Relaxed structures from a DFT study of the reaction Br* + H* → HBr(g) (recombinative desorption) at two neighbouring rebonded atoms at a step's foot (Si-Br and Ge-H) on otherwise Cl-covered Si(001)-2×1 with rebonded SB steps

They can include metastable forms and reference structures, such as a clean host or a free molecule. Learned potentials proposed many of the starting structures, and made any amorphous part.

A slab (Cl26GeH64Si203), relaxed in r2SCAN+rVV10 with the first 128 atoms held:
294
Lattice="15.3748 0 0 0 30.7495 0 0 0 22.5" pbc="T T F"
H 1.922 0.789 6
H 5.766 0.789 6
H 9.609 0.789 6
H 13.453 0.789 6
H 1.922 3.055 6
H 5.766 3.055 6
H 9.609 3.055 6
H 13.453 3.055 6
H 1.922 4.633 6
H 5.766 4.633 6
H 9.609 4.633 6
H 13.453 4.633 6
H 1.922 6.899 6
H 5.766 6.899 6
H 9.609 6.899 6
H 13.453 6.899 6
H 1.922 8.476 6
H 5.766 8.476 6
H 9.609 8.476 6
H 13.453 8.476 6
H 1.922 10.742 6
H 5.766 10.742 6
H 9.609 10.742 6
H 13.453 10.742 6
H 1.922 12.32 6
H 5.766 12.32 6
H 9.609 12.32 6
H 13.453 12.32 6
H 1.922 14.586 6
H 5.766 14.586 6
H 9.609 14.586 6
H 13.453 14.586 6
H 1.922 16.164 6
H 5.766 16.164 6
H 9.609 16.164 6
H 13.453 16.164 6
H 1.922 18.43 6
H 5.766 18.43 6
H 9.609 18.43 6
H 13.453 18.43 6
H 1.922 20.007 6
H 5.766 20.007 6
H 9.609 20.007 6
H 13.453 20.007 6
H 1.922 22.273 6
H 5.766 22.273 6
H 9.609 22.273 6
H 13.453 22.273 6
H 1.922 23.851 6
H 5.766 23.851 6
H 9.609 23.851 6
H 13.453 23.851 6
H 1.922 26.117 6
H 5.766 26.117 6
H 9.609 26.117 6
H 13.453 26.117 6
H 1.922 27.695 6
H 5.766 27.695 6
H 9.609 27.695 6
H 13.453 27.695 6
H 1.922 29.961 6
H 5.766 29.961 6
H 9.609 29.961 6
H 13.453 29.961 6
Si 1.922 1.922 6.968
Si 5.766 1.922 6.968
Si 9.609 1.922 6.968
Si 13.453 1.922 6.968
Si 1.922 5.766 6.968
Si 5.766 5.766 6.968
Si 9.609 5.766 6.968
Si 13.453 5.766 6.968
Si 1.922 9.609 6.968
Si 5.766 9.609 6.968
Si 9.609 9.609 6.968
Si 13.453 9.609 6.968
Si 1.922 13.453 6.968
Si 5.766 13.453 6.968
Si 9.609 13.453 6.968
Si 13.453 13.453 6.968
Si 1.922 17.297 6.968
Si 5.766 17.297 6.968
Si 9.609 17.297 6.968
Si 13.453 17.297 6.968
Si 1.922 21.14 6.968
Si 5.766 21.14 6.968
Si 9.609 21.14 6.968
Si 13.453 21.14 6.968
Si 1.922 24.984 6.968
Si 5.766 24.984 6.968
Si 9.609 24.984 6.968
Si 13.453 24.984 6.968
Si 1.922 28.828 6.968
Si 5.766 28.828 6.968
Si 9.609 28.828 6.968
Si 13.453 28.828 6.968
Si 0 1.922 8.327
Si 3.844 1.922 8.327
Si 7.687 1.922 8.327
Si 11.531 1.922 8.327
Si 0 5.766 8.327
Si 3.844 5.766 8.327
Si 7.687 5.766 8.327
Si 11.531 5.766 8.327
Si 0 9.609 8.327
Si 3.844 9.609 8.327
Si 7.687 9.609 8.327
Si 11.531 9.609 8.327
Si 0 13.453 8.327
Si 3.844 13.453 8.327
Si 7.687 13.453 8.327
Si 11.531 13.453 8.327
Si 0 17.297 8.327
Si 3.844 17.297 8.327
Si 7.687 17.297 8.327
Si 11.531 17.297 8.327
Si 0 21.14 8.327
Si 3.844 21.14 8.327
Si 7.687 21.14 8.327
Si 11.531 21.14 8.327
Si 0 24.984 8.327
Si 3.844 24.984 8.327
Si 7.687 24.984 8.327
Si 11.531 24.984 8.327
Si 0 28.828 8.327
Si 3.844 28.828 8.327
Si 7.687 28.828 8.327
Si 11.531 28.828 8.327
Si 0 3.844 9.631
Si 3.843 3.843 9.632
Si 7.688 3.843 9.632
Si 11.534 3.843 9.631
Si 3.846 11.526 9.616
Si 7.691 11.53 9.623
Si 11.547 11.521 9.637
Si 15.342 11.529 9.622
Si 3.86 26.909 9.619
Si 7.671 26.909 9.619
Si 11.547 26.909 9.619
Si 15.358 26.909 9.619
Si 3.863 15.383 9.668
Si 7.666 15.382 9.668
Si 11.56 15.383 9.67
Si 15.346 15.381 9.668
Si 3.875 19.219 9.709
Si 7.655 19.219 9.708
Si 11.565 19.219 9.707
Si 15.342 19.219 9.707
Si 3.868 23.056 9.669
Si 7.663 23.056 9.669
Si 11.556 23.056 9.669
Si 15.35 23.056 9.669
Si 3.838 7.716 9.782
Si 7.694 7.717 9.782
Si 11.546 7.716 9.788
Si 15.369 7.719 9.789
Si 3.845 30.718 9.789
Si 7.686 30.718 9.789
Si 11.533 30.718 9.789
Si 15.373 30.718 9.789
Si 9.611 3.84 10.95
Si 1.91 11.514 10.885
Si 9.605 11.516 10.94
Si 5.772 11.604 10.938
Si 1.922 26.921 10.885
Si 9.609 26.923 10.884
Si 1.921 3.843 10.952
Si 5.766 3.84 10.951
Si 13.454 3.846 10.954
Si 13.447 11.573 10.98
Si 1.918 15.39 10.952
Si 9.612 15.396 10.952
Si 1.921 19.219 11.002
Si 9.61 19.223 11
Si 1.921 23.048 10.954
Si 9.609 23.05 10.952
Si 5.765 26.851 10.957
Si 13.453 26.851 10.957
Si 5.764 15.444 11.062
Si 13.453 15.419 11.078
Si 5.765 23.01 11.071
Si 13.453 23.009 11.071
Si 1.922 7.767 11.223
Si 5.766 7.763 11.207
Si 9.614 7.762 11.214
Si 13.462 7.808 11.243
Si 5.765 19.223 11.166
Si 13.454 19.219 11.167
Si 1.922 30.67 11.224
Si 5.766 30.653 11.234
Si 9.61 30.67 11.225
Si 13.453 30.654 11.234
Si 1.91 13.418 12.183
Si 9.66 13.443 12.206
Si 1.921 25.019 12.186
Si 9.609 25.021 12.186
Si 5.754 13.491 12.329
Si 1.919 17.276 12.307
Si 9.614 17.284 12.306
Si 1.921 21.161 12.308
Si 9.61 21.165 12.307
Si 5.765 24.963 12.341
Si 13.453 24.963 12.341
Si 1.921 1.991 12.424
Si 5.766 1.985 12.423
Si 9.612 1.991 12.425
Si 13.454 1.986 12.421
Si 1.921 5.696 12.422
Si 5.764 5.697 12.421
Si 9.614 5.694 12.415
Si 13.456 5.712 12.412
Si 13.431 13.469 12.354
Si 1.925 9.843 12.527
Si 5.745 9.845 12.514
Si 5.764 17.281 12.548
Si 13.452 17.275 12.544
Si 5.765 21.166 12.547
Si 13.453 21.164 12.546
Si 1.922 28.591 12.524
Si 5.765 28.564 12.547
Si 9.609 28.593 12.523
Si 13.453 28.564 12.546
Si 9.764 9.786 12.585
Si 13.399 9.878 12.574
Si 7.773 10.735 13.309
Si 7.747 13.198 13.547
Si -0.002 2.632 13.631
Si 3.845 2.63 13.632
Si 7.688 2.632 13.63
Si 11.535 2.634 13.631
Si 3.842 5.056 13.63
Si 7.691 5.059 13.623
Si 11.539 5.061 13.624
Si 15.37 5.058 13.628
Si 0.041 13.12 13.579
Si 3.787 13.144 13.575
Si 11.487 13.123 13.642
Si 0.051 25.306 13.583
Si 3.791 25.306 13.583
Si 7.739 25.308 13.582
Si 11.479 25.31 13.582
Si 0.001 10.607 13.715
Si 3.83 10.649 13.725
Si 0.019 27.809 13.735
Si 3.824 27.809 13.735
Si 7.707 27.811 13.734
Si 11.512 27.811 13.734
Si 0.102 17.178 13.8
Si 3.737 17.184 13.799
Si 7.794 17.195 13.795
Si 11.429 17.202 13.802
Si 0.104 21.257 13.801
Si 3.738 21.258 13.801
Si 7.791 21.264 13.799
Si 11.427 21.268 13.799
Ge 11.556 10.495 14.165
Si 0.695 15.056 14.898
Si 3.136 15.072 14.903
Si 8.421 15.104 14.918
Si 10.861 15.088 14.893
Si 0.701 23.371 14.904
Si 3.141 23.372 14.904
Si 8.389 23.377 14.904
Si 10.83 23.379 14.903
Si 0.704 19.217 14.977
Si 3.136 19.221 14.978
Si 8.397 19.231 14.978
Si 10.828 19.235 14.976
Cl 0.001 1.917 15.564
Cl 3.845 1.917 15.565
Cl 7.688 1.927 15.567
Cl 11.532 1.922 15.566
Cl 0 5.772 15.562
Cl 3.845 5.774 15.563
Cl 7.688 5.78 15.557
Cl 11.531 5.782 15.556
Cl 0.009 9.929 15.671
Cl 3.895 9.952 15.669
Cl 0.018 28.5 15.68
Cl 3.826 28.501 15.68
Cl 7.705 28.503 15.679
Cl 11.513 28.503 15.679
Cl 0.045 15.087 16.855
Cl 3.801 15.088 16.855
Cl 7.739 15.108 16.862
Cl 11.501 15.137 16.859
Cl 0.033 19.218 16.927
Cl 3.809 19.218 16.927
Cl 7.719 19.224 16.926
Cl 11.499 19.233 16.926
Cl 0.043 23.347 16.858
Cl 3.8 23.348 16.858
Cl 7.73 23.35 16.858
Cl 11.489 23.352 16.857
